Relaxed surfaces of VSI (P21/m)

Miller indices refer to the conventional cell with roughly a = 4.8 Å, b = 3.7 Å, c = 8.3 Å, beta = 89.8°. A slab's termination, or an adsorbate's site, needn't be the most stable one. Unless it was free, the lattice is the bulk crystal's, which may come from another functional.

A (001) slab (4 I, 4 S and 4 V atoms, net moment 8 μB), relaxed in r2SCAN+rVV10:
12
Lattice="3.7103 0 0 0 4.8291 0 0 0 28.9092" pbc="T T F"
I 0.928 3.605 7.259
V 2.783 3.353 9.268
S 2.783 1.097 9.504
S 0.928 3.732 10.809
V 0.928 1.477 11.041
I 2.783 1.223 13.047
I 0.928 3.617 15.862
V 2.783 3.363 17.868
S 2.783 1.107 18.1
S 0.928 3.742 19.405
V 0.928 1.486 19.641
I 2.783 1.235 21.65

A (10-2) slab (8 I, 8 S and 8 V atoms, net moment 16 μB), relaxed in r2SCAN+rVV10:
24
Lattice="3.7103 0 0 0 12.9219 0 0 0 30.0751" pbc="T T F"
I 2.783 7.008 7.207
V 0.928 7.756 9.093
S 2.783 9.035 9.93
I 2.783 2.857 10.499
S 0.928 6.132 10.615
V 2.783 7.435 11.553
V 0.928 4.008 12.163
S 2.783 5.318 13.064
I 0.928 8.533 13.238
I 2.783 12.191 13.646
S 0.928 2.486 13.836
V 2.783 3.784 14.739
V 0.928 0.38 15.336
S 2.783 1.678 16.239
I 0.928 4.895 16.429
I 2.783 8.552 16.837
S 0.928 11.768 17.011
V 2.783 0.155 17.912
V 0.928 9.651 18.522
S 2.783 10.954 19.46
I 0.928 1.306 19.576
S 0.928 8.05 20.145
V 2.783 9.329 20.982
I 0.928 10.078 22.868

A (102) slab (8 I, 8 S and 8 V atoms, net moment 16 μB), relaxed in r2SCAN+rVV10:
24
Lattice="3.7103 0 0 0 12.9062 0 0 0 26.9175" pbc="T T F"
S 2.783 10.434 7.379
I 0.928 0.881 7.469
V 0.928 9.762 8.745
V 2.783 12.24 8.773
I 2.783 7.976 9.697
S 0.928 11.455 10.19
I 0.928 4.389 10.402
S 2.783 1.071 10.655
V 2.783 2.988 11.856
V 0.928 0.425 12.088
S 0.928 2.335 13.305
I 0.928 8.246 13.432
I 2.783 11.88 13.485
S 2.783 4.885 13.612
V 2.783 6.795 14.829
V 0.928 4.232 15.062
S 0.928 6.149 16.262
I 2.783 2.831 16.516
S 2.783 8.671 16.727
I 0.928 12.15 17.22
V 0.928 7.886 18.144
V 2.783 10.364 18.173
I 2.783 6.339 19.448
S 0.928 9.692 19.538
